Relaxed point defects in SrGe2P2 (P42mc)

Each is one defect in a periodic cell, named by the atoms that it adds and removes. Nearby atoms may have rearranged, and its site needn't be the most stable one. Unless it was free, the lattice is the bulk crystal's, which may come from another functional.

Sr in place of one P atom (Ge24P23Sr13, charge +3), loosely relaxed in r2SCAN+rVV10:
60
Lattice="-7.5031 7.5031 0 -7.5031 0 -8.2751 -7.5031 -7.5031 8.2751" pbc="T T T"
P -13.162 5.764 -6.262
P -9.47 -1.679 -6.171
P -9.382 1.674 -6.231
Ge -12.555 3.723 -5.402
Ge -9.937 3.696 -5.253
Sr -7.61 -0.292 -4.369
Sr -11.058 7.228 -4.189
Sr -14.993 0.087 -4.08
Sr -11.257 -0.085 -3.909
Ge -13.77 3.748 -3.291
Ge -8.491 3.696 -3.18
Ge -16.272 3.77 -3.154
P -5.685 -1.781 -2.162
P -13.21 1.855 -2.077
P -13.246 -1.758 -1.988
P -9.212 -1.791 -1.976
P -16.569 -1.725 -2.042
P -16.734 1.849 -1.962
P -9.004 1.77 -1.982
P -9.098 5.664 -2.05
Sr -5.962 1.019 -1.338
Ge -11.148 2.432 -1.179
Ge -11.16 4.986 -1.244
Ge -11.269 -4.997 -1.062
Ge -11.242 -2.463 -1.073
Sr -14.974 -7.436 -0.034
Sr -14.962 0.011 0.022
Sr -7.506 -3.795 0.192
Sr -14.956 -3.701 0.232
Sr -8.173 -0.197 0.443
Sr -7.785 3.923 0.36
Ge -3.847 -1.257 0.827
Ge -3.777 1.287 0.837
Ge -18.695 -1.195 0.95
Ge -11.308 -1.276 1.041
Ge -18.775 1.274 1.039
Ge -11.293 1.256 0.959
P -5.826 1.752 1.835
P -5.772 -1.658 2.038
P -16.782 -1.787 2.113
P -16.792 1.727 2.124
P -13.23 1.776 2.08
P -13.234 -1.781 2.187
P -9.43 1.813 2.218
P -13.179 -5.834 2.327
P -9.457 -1.744 2.356
Ge -5.114 -3.687 2.965
Ge -12.5 -3.777 3.138
Ge -10.007 -3.817 3.088
Ge -10.107 3.827 3.068
Sr -14.927 0.017 4.12
Sr -11.229 0.11 4.353
Ge -8.671 -3.693 5.083
Ge -6.229 -3.682 5.106
Ge -13.434 -3.733 5.366
P -9.244 -5.613 6.261
P -5.78 -5.63 6.268
P -13.239 -1.64 6.27
Ge -11.111 -4.662 7.07
Ge -11.138 -2.178 7.065

Sr in place of one P atom (Ge24P23Sr13, charge +5), relaxed in r2SCAN+rVV10:
60
Lattice="-7.5031 7.5031 0 -7.5031 0 -8.2751 -7.5031 -7.5031 8.2751" pbc="T T T"
P -9.485 1.91 -6.694
P -13.22 5.735 -6.291
P -9.465 -1.665 -6.073
Ge -10.044 3.756 -5.36
Ge -12.594 3.745 -5.319
Sr -7.579 -0.419 -4.169
Sr -11.14 6.988 -4.158
Sr -15.034 0.053 -4.037
Sr -11.37 -0.202 -3.834
Ge -8.673 3.823 -3.34
Ge -13.751 3.82 -3.16
Ge -16.271 3.773 -3.055
Sr -5.368 2.193 -2.329
P -8.835 1.841 -2.124
P -9.177 5.702 -2.08
P -16.662 -1.855 -2.045
P -5.72 -1.678 -1.983
P -13.159 1.873 -2.033
P -13.33 -1.863 -1.917
P -9.302 -1.808 -1.859
P -16.764 1.818 -1.924
Ge -11.058 2.453 -1.212
Ge -11.181 5.007 -1.173
Ge -11.312 -5.061 -1.013
Ge -11.319 -2.543 -0.993
Sr -14.989 0.043 0.002
Sr -7.557 7.471 -0.034
Sr -7.418 -3.783 0.201
Sr -14.808 -3.681 0.235
Sr -7.675 -0.111 0.209
Sr -7.847 3.823 0.432
Ge -4.142 1.054 0.813
Ge -18.741 -1.209 0.935
Ge -11.209 1.282 0.946
Ge -3.876 -1.393 0.977
Ge -11.228 -1.211 1.064
Ge -18.802 1.218 1.07
P -16.772 1.708 2.033
P -16.79 -1.75 2.064
P -13.161 1.718 2.088
P -13.255 -1.855 2.212
P -5.778 -1.786 2.195
P -9.334 -1.633 2.239
P -5.85 1.72 2.156
P -9.372 1.768 2.243
P -13.148 -5.917 2.475
Ge -9.802 -3.755 2.928
Ge -12.276 -3.876 2.994
Ge -5.081 -3.794 3.097
Ge -10.052 3.785 3.15
Sr -15.09 0.292 4.137
Ge -13.859 -2.789 4.448
Sr -11.214 0.167 4.397
Ge -8.764 -3.807 5.074
Ge -6.301 -3.822 5.19
P -9.655 -5.77 5.968
P -5.83 -5.761 6.37
P -13.375 -2.19 6.598
Ge -11.139 -2.406 7.177
Ge -10.474 -4.748 7.836

Sr in place of one P atom (Ge24P23Sr13, charge +2, atomic moments summing to 0.5 μB), loosely relaxed in r2SCAN+rVV10:
60
Lattice="-7.5031 7.5031 0 -7.5031 0 -8.2751 -7.5031 -7.5031 8.2751" pbc="T T T"
P -9.45 -1.67 -6.18
P -9.377 1.697 -6.186
P -13.171 5.793 -6.249
Ge -12.58 3.737 -5.419
Ge -10.004 3.716 -5.241
Sr -7.608 -0.228 -4.357
Sr -11.071 7.286 -4.169
Sr -14.999 0.07 -4.073
Sr -11.25 -0.037 -3.934
Ge -13.771 3.761 -3.293
Ge -16.264 3.789 -3.166
Ge -8.595 3.77 -3.204
P -5.719 -1.775 -2.15
P -13.22 1.862 -2.079
P -9.213 -1.767 -1.995
P -16.605 -1.728 -2.02
P -13.231 -1.742 -1.983
P -9.037 1.827 -1.984
P -16.694 1.875 -1.961
P -9.164 5.706 -2.023
Sr -5.973 1.02 -1.283
Ge -11.168 2.447 -1.158
Ge -11.203 5.012 -1.203
Ge -11.23 -4.978 -1.073
Ge -11.229 -2.442 -1.074
Sr -14.97 0.011 0.03
Sr -22.399 0.067 -0.035
Sr -7.503 -3.79 0.204
Sr -15.002 -3.72 0.244
Sr -7.77 3.95 0.317
Sr -8.222 -0.184 0.43
Ge -3.721 1.324 0.804
Ge -18.705 -1.238 0.905
Ge -3.842 -1.209 0.852
Ge -18.761 1.257 1.003
Ge -11.3 1.258 0.976
Ge -11.305 -1.277 1.053
P -5.802 1.764 1.807
P -16.806 -1.778 2.122
P -5.772 -1.629 2.054
P -16.808 1.716 2.147
P -13.236 1.782 2.097
P -13.232 -1.779 2.181
P -9.43 1.807 2.232
P -13.172 -5.841 2.274
P -9.453 -1.774 2.362
Ge -5.096 -3.67 2.95
Ge -12.55 -3.791 3.149
Ge -10.032 -3.836 3.139
Ge -10.094 3.837 3.054
Sr -14.927 -0.018 4.146
Sr -11.22 0.05 4.411
Ge -8.611 -3.674 5.097
Ge -6.175 -3.664 5.1
Ge -13.601 -3.825 5.331
P -5.718 -5.619 6.241
P -8.983 -5.607 6.31
P -13.237 -1.739 6.261
Ge -11.05 -4.883 6.881
Ge -11.152 -2.379 7.068

Sr in place of one P atom (Ge24P23Sr13, charge +4, atomic moments summing to 0.5 μB), loosely relaxed in r2SCAN+rVV10:
60
Lattice="-7.5031 7.5031 0 -7.5031 0 -8.2751 -7.5031 -7.5031 8.2751" pbc="T T T"
P -9.46 1.887 -6.679
P -13.2 5.761 -6.235
P -9.46 -1.68 -6.068
Ge -12.572 3.744 -5.317
Ge -10.02 3.738 -5.329
Sr -7.579 -0.365 -4.194
Sr -15.038 0.026 -4.059
Sr -11.135 7.01 -4.126
Sr -11.368 -0.19 -3.845
Ge -8.654 3.733 -3.297
Ge -13.749 3.8 -3.173
Ge -16.255 3.74 -3.088
Sr -5.372 2.242 -2.336
P -8.912 1.785 -2.083
P -9.18 5.651 -2.078
P -16.696 -1.848 -2.047
P -5.735 -1.696 -1.991
P -13.182 1.854 -2.033
P -13.333 -1.875 -1.944
P -9.264 -1.831 -1.927
P -16.762 1.793 -1.942
Ge -11.092 2.449 -1.208
Ge -11.193 4.995 -1.174
Ge -11.29 -2.536 -1.066
Ge -11.305 -5.065 -1.044
Sr -7.543 7.441 -0.063
Sr -14.998 0.021 -0.001
Sr -7.448 -3.783 0.204
Sr -7.659 -0.131 0.186
Sr -14.705 -3.667 0.33
Sr -7.852 3.794 0.477
Ge -4.131 1.059 0.799
Ge -11.216 1.278 0.924
Ge -3.863 -1.39 0.971
Ge -18.733 -1.182 0.973
Ge -11.203 -1.202 0.961
Ge -18.822 1.258 1.077
P -16.797 1.738 2.046
P -16.782 -1.751 2.102
P -13.172 1.732 2.057
P -5.842 1.723 2.146
P -5.763 -1.776 2.19
P -13.137 -1.701 2.187
P -9.308 -1.656 2.166
P -9.392 1.747 2.243
P -13.163 -5.815 2.469
Ge -9.855 -3.727 2.941
Ge -5.091 -3.795 3.085
Ge -12.338 -3.743 3.065
Ge -10.064 3.769 3.143
Sr -15.066 0.271 4.077
Sr -11.233 0.115 4.327
Ge -13.957 -2.674 4.547
Ge -8.777 -3.795 5.069
Ge -6.318 -3.834 5.175
P -9.65 -5.77 5.955
P -5.831 -5.773 6.354
P -13.4 -2.325 6.759
Ge -11.147 -2.425 7.239
Ge -10.42 -4.753 7.847

Ge in place of one Sr atom (Ge25P24Sr11, charge -2), relaxed in r2SCAN+rVV10:
60
Lattice="-7.5031 7.5031 0 -7.5031 0 -8.2751 -7.5031 -7.5031 8.2751" pbc="T T T"
P -13.163 1.718 -6.062
P -9.336 1.721 -6.074
P -13.196 5.744 -6.062
P -9.366 -1.747 -6.01
Ge -12.492 3.749 -5.17
Ge -9.984 3.745 -5.208
Sr -7.5 0.003 -4.208
Sr -14.994 -0.022 -4.114
Sr -11.245 -0.004 -3.895
Sr -3.777 0.015 -3.945
Ge -16.23 3.725 -3.117
Ge -13.754 3.747 -3.102
Ge -8.711 3.774 -3.147
P -9.205 5.772 -2.062
P -16.727 -1.832 -1.988
P -13.286 -1.84 -1.984
P -5.786 -1.775 -1.97
P -16.694 1.749 -1.998
P -9.21 1.822 -2.007
P -9.179 -1.835 -1.939
P -13.329 1.799 -1.919
P -5.844 1.853 -1.92
Ge -11.261 -5.076 -1.164
Ge -11.239 -2.513 -1.107
Ge -11.253 2.48 -1.12
Ge -3.776 2.473 -1.091
Ge -11.229 5.041 -1.121
Sr -15.019 -0.126 0.034
Sr -7.5 0.074 0.04
Sr -15.01 -4.173 0.222
Sr -7.494 -3.762 0.226
Sr -7.527 4.033 0.329
Ge -11.263 -1.261 0.966
Ge -3.718 -1.256 0.992
Ge -18.805 -1.246 1.004
Ge -18.8 1.236 0.955
Ge -11.241 1.234 0.953
Ge -3.741 1.235 1.001
P -13.188 -1.749 2.141
P -9.305 -1.712 2.13
P -5.682 -1.747 2.133
P -16.831 1.74 2.074
P -13.185 1.7 2.116
P -9.318 1.76 2.129
P -13.161 -5.758 2.213
P -16.858 -1.736 2.157
Ge -5.064 -3.785 3.04
Ge -9.944 -3.742 3.014
Ge -12.478 -3.746 3.066
Ge -10.031 3.739 3.103
Sr -15.017 0.025 4.053
Sr -11.231 0.01 4.305
Ge -8.756 -3.775 5.127
Ge -6.29 -3.782 5.134
Ge -13.755 -3.734 5.14
P -9.276 -5.743 6.234
P -13.227 -1.723 6.173
P -13.304 1.731 6.247
Ge -11.246 -2.477 7.2
Ge -14.943 -0.257 7.264

Ge in place of one Sr atom (Ge25P24Sr11, charge -1, atomic moments summing to 0.5 μB), loosely relaxed in r2SCAN+rVV10:
60
Lattice="-7.5031 7.5031 0 -7.5031 0 -8.2751 -7.5031 -7.5031 8.2751" pbc="T T T"
P -13.172 1.721 -6.078
P -9.337 1.729 -6.072
P -13.207 5.744 -6.086
P -9.356 -1.75 -6.032
Ge -12.504 3.751 -5.185
Ge -9.993 3.753 -5.21
Sr -7.51 -0.003 -4.214
Sr -14.991 -0.014 -4.116
Sr -11.24 -0.002 -3.888
Sr -3.776 0.02 -3.941
Ge -16.231 3.733 -3.13
Ge -13.754 3.75 -3.114
Ge -8.71 3.765 -3.15
P -16.739 -1.837 -1.99
P -13.297 -1.845 -1.984
P -5.772 -1.783 -1.973
P -16.704 1.768 -1.999
P -9.2 1.828 -1.992
P -9.21 5.753 -2.048
P -9.2 -1.837 -1.947
P -13.299 1.81 -1.936
P -5.827 1.851 -1.926
Ge -11.259 -5.071 -1.151
Ge -11.251 -2.514 -1.113
Ge -11.24 2.488 -1.119
Ge -3.769 2.469 -1.089
Ge -11.233 5.046 -1.095
Sr -15.019 -0.112 0.032
Sr -7.498 0.054 0.04
Sr -15.016 -4.138 0.223
Sr -7.497 -3.768 0.221
Sr -7.535 3.942 0.338
Ge -11.261 -1.261 0.965
Ge -18.802 -1.247 1.009
Ge -3.724 -1.247 1.007
Ge -18.799 1.237 0.961
Ge -11.244 1.238 0.956
Ge -3.739 1.242 1.009
P -13.186 -1.736 2.145
P -9.306 -1.71 2.128
P -5.686 -1.74 2.137
P -16.832 1.737 2.077
P -13.186 1.705 2.119
P -9.324 1.745 2.138
P -13.167 -5.757 2.206
P -16.854 -1.732 2.157
Ge -5.056 -3.778 3.031
Ge -9.95 -3.741 3.002
Ge -12.48 -3.741 3.052
Ge -10.026 3.739 3.09
Sr -15.021 0.032 4.067
Sr -11.229 0.017 4.304
Ge -8.757 -3.768 5.111
Ge -6.29 -3.775 5.118
Ge -13.754 -3.744 5.129
P -9.275 -5.735 6.216
P -13.224 -1.73 6.165
P -13.29 1.747 6.237
Ge -11.246 -2.476 7.205
Ge -14.917 -0.309 7.399

P in place of one Sr atom (Ge24P25Sr11, charge +1), loosely relaxed in r2SCAN+rVV10:
60
Lattice="-7.5031 7.5031 0 -7.5031 0 -8.2751 -7.5031 -7.5031 8.2751" pbc="T T T"
P -9.3 1.734 -6.162
P -9.373 -1.734 -6.009
P -13.147 5.802 -6.003
Ge -12.498 3.744 -5.178
Ge -9.98 3.704 -5.209
Sr -7.528 0.018 -4.247
Sr -14.967 0.03 -4.148
Sr -11.229 -0.04 -3.879
Sr -11.208 7.151 -3.847
Ge -16.235 3.743 -3.134
Ge -13.762 3.711 -3.107
Ge -8.725 3.705 -3.132
P -5.552 1.652 -2.198
P -16.728 -1.818 -1.965
P -16.734 1.793 -1.98
P -13.285 1.754 -1.975
P -9.205 1.766 -1.998
P -9.209 5.646 -1.961
P -5.804 -1.87 -1.905
P -13.32 -1.816 -1.916
P -9.206 -1.831 -1.945
Ge -11.219 -5.023 -1.094
Ge -11.252 -2.481 -1.106
Ge -11.241 2.416 -1.101
Ge -3.665 2.373 -1.072
Ge -11.241 4.956 -1.082
P -14.665 -6.361 -0.598
Sr -7.447 0.157 -0.005
Sr -15.049 0.1 0.064
Sr -7.479 -3.657 0.256
Sr -15.208 -3.461 0.297
Sr -7.505 4.26 0.278
Ge -18.864 1.149 0.93
Ge -18.808 -1.322 0.97
Ge -11.249 -1.27 0.988
Ge -3.738 -1.295 1.003
Ge -11.279 1.22 1.006
Ge -3.729 1.178 1.016
P -13.482 -5.747 1.704
P -13.221 -1.683 2.128
P -5.691 1.794 2.07
P -9.345 -1.814 2.192
P -16.877 -1.732 2.189
P -5.687 -1.726 2.182
P -17.011 1.602 2.237
P -13.24 1.712 2.169
P -9.352 1.697 2.17
Ge -12.668 -3.796 2.829
Ge -10.117 -3.829 3.034
Ge -5.021 -3.775 3.033
Ge -10.002 3.726 3.076
Sr -14.99 -0.15 4.211
Sr -11.189 -0.127 4.31
Ge -13.738 -3.901 5.032
Ge -8.721 -3.725 5.106
Ge -6.272 -3.676 5.098
P -13.2 -1.952 6.134
P -13.224 1.767 6.109
P -8.969 -5.705 6.346
Ge -11.242 -2.584 7.156

P in place of one Sr atom (Ge24P25Sr11, charge -1), relaxed in r2SCAN+rVV10:
60
Lattice="-7.5031 7.5031 0 -7.5031 0 -8.2751 -7.5031 -7.5031 8.2751" pbc="T T T"
P -13.166 1.714 -6.067
P -9.353 1.68 -6.085
P -9.371 -1.751 -5.993
P -13.181 5.754 -6.042
Ge -9.98 3.724 -5.263
Ge -12.479 3.75 -5.179
Sr -7.504 -0.013 -4.222
Sr -15.006 -0.013 -4.119
Sr -3.761 0.107 -3.962
Sr -11.233 0.004 -3.89
Ge -8.696 3.69 -3.218
Ge -16.209 3.759 -3.119
Ge -13.725 3.756 -3.108
P -9.201 5.746 -2.241
P -16.872 -1.748 -2.07
P -13.293 -1.791 -1.999
P -9.184 -1.798 -1.961
P -5.697 -1.779 -1.985
P -16.679 1.816 -1.962
P -9.177 1.826 -1.967
P -13.281 1.813 -1.934
P -5.828 1.842 -1.933
Ge -11.249 -5.01 -1.154
Ge -11.246 -2.457 -1.119
Ge -11.222 2.484 -1.12
Ge -3.785 2.503 -1.102
Ge -11.179 5.032 -1.097
P -7.517 6.439 -0.959
Sr -7.479 0.019 0.034
Sr -15.044 -0.145 0.055
Sr -15.006 -4.268 0.212
Sr -7.496 -3.787 0.211
Sr -7.519 3.832 0.52
Ge -18.781 1.249 0.942
Ge -18.81 -1.234 1.01
Ge -11.258 -1.23 0.97
Ge -3.69 -1.238 0.989
Ge -3.751 1.243 0.981
Ge -11.258 1.259 0.97
P -16.839 -1.764 2.106
P -9.277 -1.7 2.077
P -5.672 -1.719 2.085
P -16.822 1.731 2.089
P -13.214 1.732 2.108
P -13.137 -5.761 2.208
P -13.169 -1.699 2.169
P -9.365 1.746 2.192
Ge -12.453 -3.727 3.018
Ge -9.924 -3.721 2.97
Ge -5.098 -3.747 3.024
Ge -10.066 3.754 3.13
Sr -15.019 0.135 4.225
Sr -11.251 0.125 4.308
Ge -13.75 -3.796 5.075
Ge -8.792 -3.7 5.101
Ge -6.305 -3.72 5.117
P -13.312 -1.735 6.064
P -5.773 -5.663 6.257
P -9.281 -5.627 6.251
Ge -11.322 -2.455 7.204

P in place of one Sr atom (Ge24P25Sr11, charge -3), relaxed in r2SCAN+rVV10:
60
Lattice="-7.5031 7.5031 0 -7.5031 0 -8.2751 -7.5031 -7.5031 8.2751" pbc="T T T"
P -9.315 -1.717 -6.13
P -13.246 5.765 -6.142
P -9.415 1.677 -5.978
Ge -12.504 3.756 -5.248
Ge -9.964 3.784 -5.237
Sr -7.509 -0.007 -4.147
Sr -11.196 0.009 -3.988
Sr -3.875 -0.143 -3.939
Ge -16.219 3.686 -3.198
Ge -13.749 3.723 -3.17
Ge -8.688 3.77 -3.16
Ge -14.122 -3.724 -2.265
P -13.069 -1.651 -2.223
P -16.711 1.71 -2.066
P -5.774 -1.834 -1.985
P -13.276 1.785 -1.994
P -9.184 1.799 -2.029
P -9.133 -1.897 -1.948
P -5.839 1.833 -1.945
P -9.162 5.683 -1.926
P -16.664 -2.125 -1.837
Ge -11.231 -5.084 -1.171
Ge -11.226 2.461 -1.177
Ge -11.208 -2.501 -1.134
Ge -3.752 2.4 -1.121
Ge -11.215 5.004 -1.127
P -15.518 -3.314 -0.35
Sr -15.182 -6.757 -0.03
Sr -7.482 0.014 0.03
Sr -14.885 -0.368 0.082
Sr -14.84 3.658 0.204
Sr -7.5 3.937 0.219
Ge -11.24 -1.225 0.95
Ge -18.74 1.214 0.932
Ge -11.251 1.285 0.94
Ge -18.789 -1.264 0.995
Ge -3.778 -1.314 1.001
Ge -3.741 1.188 0.986
P -16.718 1.745 1.924
P -5.714 -1.799 2.12
P -9.289 -1.678 2.119
P -5.683 1.735 2.126
P -9.278 1.759 2.055
P -13.104 -5.831 2.199
P -13.15 1.757 2.151
P -16.937 -1.61 2.309
P -13.069 -1.645 2.284
Ge -9.954 -3.763 2.84
Ge -12.493 -3.758 2.974
Ge -10.024 3.755 3.015
Ge -5.1 -3.758 3.379
Sr -7.424 -0.065 4.116
Sr -15.021 0.038 4.104
Sr -11.264 0.156 4.187
Ge -8.81 -3.866 4.936
Ge -13.691 -3.728 5.112
P -9.476 -5.868 5.888
P -13.188 1.68 6.132
P -13.224 -1.769 6.279
Ge -11.288 -2.585 7.233

P in place of one Sr atom (Ge24P25Sr11, charge -5), loosely relaxed in r2SCAN+rVV10:
60
Lattice="-7.5031 7.5031 0 -7.5031 0 -8.2751 -7.5031 -7.5031 8.2751" pbc="T T T"
P -9.436 -1.742 -6.069
P -9.352 1.681 -6.133
P -13.24 5.747 -6.125
Ge -9.948 3.752 -5.319
Ge -12.517 3.733 -5.237
Sr -7.514 -0.112 -4.11
Sr -11.122 0.178 -3.995
Sr -3.75 -0.119 -3.86
Ge -13.833 3.74 -3.183
Ge -8.737 3.771 -3.203
Ge -16.348 3.783 -3.108
P -13.007 -1.586 -2.553
Ge -13.977 -3.728 -2.529
P -9.213 1.818 -2.056
P -5.795 -1.822 -2.016
P -16.664 1.719 -2.01
P -13.318 1.79 -2.029
P -9.217 5.667 -1.963
P -9.345 -1.831 -1.911
P -5.884 1.821 -1.873
Ge -18.759 2.349 -1.197
Ge -11.27 2.443 -1.189
Ge -3.808 2.485 -1.096
Ge -11.258 4.984 -1.142
Ge -11.737 -2.67 -0.934
P -14.068 -3.535 -0.193
Sr -14.831 -0.623 -0.051
Sr -14.717 -6.488 -0.005
Sr -7.582 -0.05 -0.016
Sr -15.019 3.597 0.121
Sr -7.59 3.971 0.278
Ge -11.283 1.239 0.926
Ge -11.292 -1.275 1.008
Ge -3.841 -1.312 0.972
Ge -18.798 -1.242 0.995
Ge -18.778 1.242 1.008
Ge -3.773 1.199 0.956
P -5.847 -1.812 1.946
P -9.282 -1.764 2.043
P -16.761 1.724 2.033
P -13.26 1.705 1.983
P -5.695 1.712 2.149
P -9.338 1.79 2.07
P -16.91 -1.641 2.243
P -12.993 -5.866 2.504
P -13.044 -1.651 2.467
Ge -9.873 -3.778 3.008
Ge -10.166 3.742 3.081
Ge -5.277 -3.789 3.194
Ge -12.408 -3.743 3.189
Sr -14.974 0.025 4.119
Sr -7.427 -0.044 4.069
Sr -11.079 0.045 4.164
Ge -8.802 -3.755 5.162
Ge -13.766 -3.725 5.225
P -13.032 1.614 5.776
P -9.393 -5.765 6.124
P -9.398 -1.737 6.106
P -13.424 -1.796 6.46
Ge -11.319 -2.445 7.156

P in place of one Sr atom (Ge24P25Sr11, charge -2, atomic moments summing to 0.5 μB), loosely relaxed in r2SCAN+rVV10:
60
Lattice="-7.5031 7.5031 0 -7.5031 0 -8.2751 -7.5031 -7.5031 8.2751" pbc="T T T"
P -13.221 5.762 -6.154
P -9.319 -1.736 -6.106
P -9.376 1.676 -6.041
Ge -9.944 3.765 -5.261
Ge -12.496 3.751 -5.246
Sr -14.929 -0.014 -4.145
Sr -7.497 -0.019 -4.125
Sr -11.185 0.025 -3.965
Sr -3.795 -0.079 -3.922
Ge -16.214 3.695 -3.154
Ge -13.742 3.736 -3.157
Ge -8.704 3.767 -3.158
Ge -13.972 -3.717 -2.655
P -13.116 -1.609 -2.148
P -5.765 -1.812 -1.989
P -16.709 1.734 -2.004
P -13.277 1.804 -1.97
P -9.188 1.813 -1.998
P -5.815 1.823 -1.98
P -16.671 -2.055 -1.947
P -9.155 -1.883 -1.932
P -9.171 5.685 -1.926
Ge -11.252 -5.066 -1.149
Ge -11.232 -2.487 -1.119
Ge -3.756 2.419 -1.123
Ge -11.232 2.479 -1.147
Ge -11.222 5.015 -1.114
P -15.561 -3.413 -0.62
Sr -15.054 -7.068 0.021
Sr -7.481 0.008 0.034
Sr -14.941 -0.303 0.089
Sr -14.892 3.672 0.232
Sr -7.508 3.866 0.231
Ge -18.756 1.215 0.949
Ge -18.761 -1.264 0.988
Ge -3.773 -1.309 1.012
Ge -11.255 -1.213 0.961
Ge -3.739 1.196 0.981
Ge -11.265 1.294 0.965
P -16.766 1.734 2.009
P -9.304 -1.689 2.132
P -5.683 1.737 2.124
P -9.306 1.752 2.105
P -13.123 -5.863 2.221
P -5.706 -1.777 2.158
P -13.117 -1.644 2.239
P -13.169 1.763 2.179
P -16.904 -1.633 2.28
Ge -10.039 -3.755 2.835
Ge -12.562 -3.759 2.946
Ge -10.017 3.75 3.063
Ge -5.09 -3.748 3.313
Sr -15.005 0.013 4.137
Sr -11.272 0.125 4.223
Ge -8.802 -3.851 4.883
Ge -13.717 -3.731 5.106
P -9.347 -5.784 6.051
P -13.205 1.674 6.162
P -13.245 -1.787 6.297
Ge -11.275 -2.564 7.21

P in place of one Ge atom (Ge23P25Sr12, charge -1), loosely relaxed in r2SCAN+rVV10:
60
Lattice="-7.5031 7.5031 0 -7.5031 0 -8.2751 -7.5031 -7.5031 8.2751" pbc="T T T"
P -9.33 -1.74 -6.105
P -9.348 1.732 -6.119
P -13.248 5.822 -6.148
Ge -12.583 3.757 -5.293
Ge -10.038 3.744 -5.121
Sr -15.001 0.004 -4.13
Sr -7.515 0.073 -4.119
Sr -3.718 -0.054 -3.863
Sr -11.243 0.026 -3.895
Ge -8.462 3.736 -3.259
Ge -16.25 3.748 -3.155
Ge -13.781 3.774 -3.171
P -5.736 1.908 -2.104
P -16.722 -1.828 -1.964
P -13.318 -1.83 -1.973
P -9.241 -1.826 -1.985
P -5.787 -1.787 -1.98
P -16.737 1.807 -1.998
P -13.3 1.837 -1.987
P -9.184 1.842 -2
P -9.168 5.635 -1.984
Ge -11.275 -5.049 -1.108
Ge -11.275 -2.498 -1.114
Ge -11.234 2.484 -1.146
Ge -11.227 5.018 -1.13
Ge -3.728 2.443 -1.048
Sr -15.026 0.005 0.021
Sr -7.541 0.021 0.007
Sr -0.082 0.01 0.024
Sr -7.53 3.755 0.11
Sr -7.462 -3.737 0.2
Sr -15.103 -3.743 0.253
Ge -3.759 -1.289 0.986
Ge -11.256 -1.231 0.958
Ge -3.769 1.19 1.013
Ge -18.757 1.256 1.003
Ge -11.276 1.261 0.955
Ge -18.765 -1.209 1.052
P -13.225 -5.744 2.131
P -13.201 -1.697 2.139
P -9.284 -1.685 2.09
P -16.781 1.725 2.096
P -9.342 1.715 2.136
P -5.74 1.703 2.112
P -16.843 -1.733 2.207
P -5.691 -1.742 2.164
P -13.193 1.706 2.169
Ge -12.486 -3.731 2.915
Ge -9.937 -3.73 2.928
Ge -9.988 3.737 3.036
Ge -5.028 -3.771 3.061
Sr -15.02 -0.075 4.17
Sr -11.245 0.005 4.381
Ge -6.298 -3.775 5.133
Ge -8.782 -3.745 5.084
P -12.712 -3.748 5.193
P -13.198 -1.907 6.198
P -9.234 -5.688 6.255
P -5.813 -5.72 6.31
Ge -11.21 -2.471 7.278
